Relaxed point defects in BeCMg (P4/nmm)

Each is one defect in a periodic cell, named by the atoms that it adds and removes. Nearby atoms may have rearranged, and its site needn't be the most stable one. Unless it was free, the lattice is the bulk crystal's, which may come from another functional.

One Mg vacancy (Be72C72Mg71, charge -2), relaxed in r2SCAN:
215
Lattice="-9.5964 -9.5964 0 9.5964 -9.5964 0 0 -9.5964 10.6256" pbc="T T T"
Be -2.367 -16.793 0.049
Be -0.8 -15.225 0.046
Be 2.4 -15.225 0.046
Be -2.399 -13.595 0.001
Be 0.799 -13.595 0.004
Be 3.998 -13.594 0.001
Be -7.196 -11.964 0.046
Be -0.795 -11.997 0.001
Be 2.395 -11.997 0.001
Be -5.63 -10.397 0.049
Be -2.401 -10.391 0.003
Be 0.8 -10.393 0.002
Be 4 -10.391 0.003
Be 7.229 -10.396 0.049
Be -3.999 -8.796 0.002
Be -0.797 -8.796 0.001
Be 2.397 -8.796 0.001
Be 5.599 -8.796 0.002
Be -5.63 -7.196 0.049
Be -2.401 -7.202 0.002
Be 0.8 -7.2 0.002
Be 4 -7.202 0.003
Be -0.794 -5.596 0
Be 2.395 -5.596 0
Be 5.598 -5.598 -0.001
Be -2.399 -3.998 0
Be 0.799 -3.998 0.004
Be 3.998 -3.998 0.001
Be -0.8 -2.367 0.047
C 0.8 -18.393 0.951
C -2.407 -15.186 1.097
C 0.799 -15.212 1.12
C 4.006 -15.186 1.097
C -5.59 -12.003 1.096
C -2.396 -11.992 1.095
C 0.799 -11.994 1.101
C 3.995 -11.992 1.095
C 7.189 -12.003 1.096
C -5.617 -8.796 1.12
C -2.399 -8.796 1.101
C 0.799 -8.797 1.104
C 3.997 -8.796 1.102
C 7.215 -8.796 1.12
C -2.396 -5.601 1.095
C 0.799 -5.598 1.101
C 3.994 -5.601 1.095
C 0.799 -2.38 1.12
Mg -3.997 -16.786 1.844
Mg -7.192 -13.592 1.843
Mg -3.999 -13.594 1.849
Mg -0.806 -13.597 1.844
Mg 2.405 -13.596 1.844
Mg 5.598 -13.594 1.849
Mg -4.002 -10.402 1.844
Mg -0.801 -10.398 1.845
Mg 2.401 -10.398 1.846
Mg 5.6 -10.402 1.844
Mg -4.001 -7.19 1.844
Mg -0.802 -7.194 1.845
Mg 2.401 -7.195 1.845
Mg -0.806 -3.996 1.844
Mg -0.66 -19.852 1.967
Mg -0.659 -16.933 1.967
Mg 2.259 -16.933 1.967
Mg -7.337 -10.255 1.967
Mg -2.437 -18.393 3.491
Mg -5.596 -15.193 3.476
Mg -2.378 -15.215 3.458
Mg 0.8 -15.156 3.49
Mg 3.978 -15.215 3.457
Mg -8.796 -12.033 3.49
Mg -5.619 -11.974 3.457
Mg -2.398 -11.995 3.476
Mg 0.8 -11.993 3.477
Mg 4 -11.995 3.476
Mg 7.219 -11.973 3.458
Mg -5.56 -8.796 3.49
Mg -2.396 -8.797 3.477
Mg 0.8 -8.796 3.479
Mg 3.997 -8.796 3.477
Mg -2.399 -5.598 3.475
Mg 0.8 -5.6 3.476
C -0.852 -20.045 4.247
C 2.452 -20.045 4.247
C -4.014 -16.793 4.225
C 5.616 -16.794 4.224
C -0.852 -16.74 4.247
C 2.452 -16.741 4.247
C -7.196 -13.612 4.223
C -3.998 -13.594 4.22
C -0.799 -13.577 4.224
C 2.4 -13.578 4.224
C 5.599 -13.594 4.22
C 8.797 -13.612 4.223
C -3.981 -10.395 4.224
C -0.794 -10.391 4.223
C 2.395 -10.391 4.223
C 5.582 -10.396 4.225
C -0.794 -7.202 4.223
C 2.395 -7.202 4.223
Be 0.8 -19.916 5.143
Be -0.723 -18.392 5.142
Be 2.322 -18.392 5.141
Be 0.8 -16.869 5.145
Be 0.799 -23.2 5.333
Be -0.807 -21.596 5.318
Be -2.404 -20 5.321
Be -4.006 -18.393 5.333
Be 5.607 -18.393 5.331
Be -5.602 -16.794 5.319
Be -2.404 -16.785 5.321
Be 4.003 -16.785 5.32
Be -7.197 -15.198 5.317
Be -3.998 -15.19 5.315
Be -0.807 -15.189 5.318
Be 2.408 -15.189 5.318
Be 5.598 -15.19 5.314
Be -5.594 -13.594 5.317
Be -2.403 -13.594 5.316
Be 0.799 -13.586 5.333
Be 4.002 -13.595 5.317
Be 7.193 -13.594 5.316
Be -7.189 -12 5.318
Be -3.998 -11.999 5.314
Be -0.799 -11.991 5.317
Be 2.399 -11.991 5.317
Be 5.599 -11.999 5.315
Be -5.594 -10.403 5.32
Be -2.395 -10.395 5.318
Be 0.799 -10.392 5.322
Be 3.994 -10.395 5.319
Be -0.796 -8.796 5.321
Be 2.396 -8.796 5.321
Be -2.395 -7.198 5.319
Be 0.799 -7.2 5.322
Be -0.799 -5.602 5.316
C 0.8 -18.392 6.325
C -2.416 -21.608 6.426
C 0.799 -21.615 6.411
C -5.61 -18.392 6.412
C -2.422 -18.393 6.411
C 4.021 -18.393 6.41
C -8.797 -15.206 6.411
C -5.602 -15.198 6.408
C -2.416 -15.177 6.427
C 0.799 -15.171 6.41
C 4.015 -15.177 6.426
C 7.201 -15.198 6.407
C -5.582 -12.012 6.426
C -2.395 -11.991 6.407
C 0.799 -11.983 6.412
C 3.994 -11.991 6.408
C -2.388 -8.796 6.412
C 0.799 -8.796 6.416
Mg -0.768 -19.961 7.077
Mg 2.368 -19.961 7.077
Mg -0.768 -16.824 7.078
Mg 2.368 -16.824 7.077
Mg -0.802 -23.19 7.16
Mg 2.4 -23.19 7.16
Mg -3.998 -19.995 7.161
Mg 5.596 -19.994 7.16
Mg -7.197 -16.792 7.165
Mg -3.998 -16.79 7.161
Mg 5.596 -16.791 7.16
Mg 8.795 -16.792 7.165
Mg -3.999 -13.594 7.171
Mg -0.802 -13.595 7.16
Mg 2.401 -13.595 7.16
Mg 5.597 -13.595 7.171
Mg -0.801 -10.396 7.165
Mg 2.399 -10.396 7.165
Mg 0.8 -24.786 8.799
Mg -2.382 -21.575 8.776
Mg 0.8 -21.575 8.767
Mg 3.982 -21.575 8.776
Mg -5.593 -18.393 8.799
Mg -2.382 -18.393 8.767
Mg 0.8 -18.393 8.779
Mg 3.983 -18.393 8.767
Mg 7.193 -18.392 8.799
Mg -5.609 -15.205 8.803
Mg -2.382 -15.211 8.777
Mg 0.8 -15.211 8.766
Mg 3.982 -15.211 8.776
Mg 7.209 -15.205 8.803
Mg -2.387 -11.983 8.803
Mg 0.8 -11.999 8.799
Mg 3.988 -11.984 8.803
Mg 0.8 -8.796 8.795
C -0.809 -26.38 9.518
C -3.998 -23.191 9.533
C -0.794 -23.188 9.546
C 2.395 -23.188 9.546
C -7.186 -20.002 9.518
C -3.996 -19.988 9.546
C -0.793 -19.986 9.535
C 2.394 -19.985 9.536
C 5.596 -19.987 9.546
C -7.187 -16.783 9.518
C -3.996 -16.797 9.546
C -0.792 -16.8 9.535
C 2.394 -16.8 9.536
C 5.596 -16.798 9.546
C -3.998 -13.595 9.533
C -0.794 -13.597 9.546
C 2.395 -13.597 9.546
C -0.809 -10.405 9.518
Be 0.8 -26.401 10.609
Be -3.998 -21.591 10.624
Be 5.598 -21.591 10.624
Be -7.208 -18.393 10.607
Be 8.809 -18.393 10.607
Be -3.998 -15.194 10.624
Be 0.799 -10.384 10.608
